Relaxed point defects in Nb2O3 (C2/c)

Each is one defect in a periodic cell, named by the atoms that it adds and removes. Nearby atoms may have rearranged, and its site needn't be the most stable one. Unless it was free, the lattice is the bulk crystal's, which may come from another functional.

One O vacancy (Nb24O35), relaxed in r2SCAN:
59
Lattice="9.3433 0 0.0206 -2.3177 7.8541 -4.6229 2.3177 7.8541 4.6229" pbc="T T T"
O -1.183 7.114 -3.555
O 1.778 7.594 -3.459
O 4.754 7.178 -3.404
O 0.059 9.761 -3.418
Nb 0.48 6.335 -2.469
Nb 5.181 8.985 -2.441
Nb 1.873 4.144 -2.157
Nb 6.584 6.774 -2.169
Nb 1.89 9.377 -2.158
O 6.966 3.339 -1.2
O 5.275 5.519 -1.155
O 2.299 5.955 -1.201
O 0.582 8.119 -1.167
O 2.298 11.18 -1.194
O 0.592 13.343 -1.167
O 0.591 2.885 -1.145
O 3.55 3.335 -1.103
O 8.221 5.975 -1.101
O 3.603 8.564 -1.102
O 5.269 10.733 -1.141
O 8.205 11.151 -1.121
O 3.558 13.808 -1.102
Nb 8.597 9.362 -0.174
Nb 3.968 1.53 -0.136
Nb 8.641 4.156 -0.143
Nb 3.989 6.759 -0.149
Nb 3.973 12.003 -0.14
Nb 8.648 14.606 -0.146
Nb 0.709 6.348 0.143
Nb 0.687 11.55 0.136
Nb 0.694 1.093 0.183
Nb 5.378 3.722 0.153
Nb 5.373 8.955 0.233
Nb 5.386 14.2 0.163
O 5.782 1.918 1.11
O 8.719 2.387 1.136
O 1.12 4.542 1.106
O 5.807 7.162 1.126
O 1.115 9.751 1.104
O 5.788 12.392 1.121
O 8.732 12.819 1.135
O 7.048 4.54 1.21
O 4.095 4.977 1.159
O 2.388 7.15 1.198
O 8.747 7.597 1.162
O 7.029 9.745 1.21
O 4.053 10.231 1.152
O 2.368 12.382 1.192
Nb 2.8 3.715 2.159
Nb 7.468 6.342 2.183
Nb 2.784 8.953 2.182
Nb 7.458 11.582 2.175
Nb 8.862 4.15 2.46
Nb 4.198 6.759 2.462
Nb 8.858 9.383 2.451
O 9.288 5.949 3.431
O 4.604 8.573 3.434
O 7.585 8.13 3.479
O 10.538 8.56 3.525
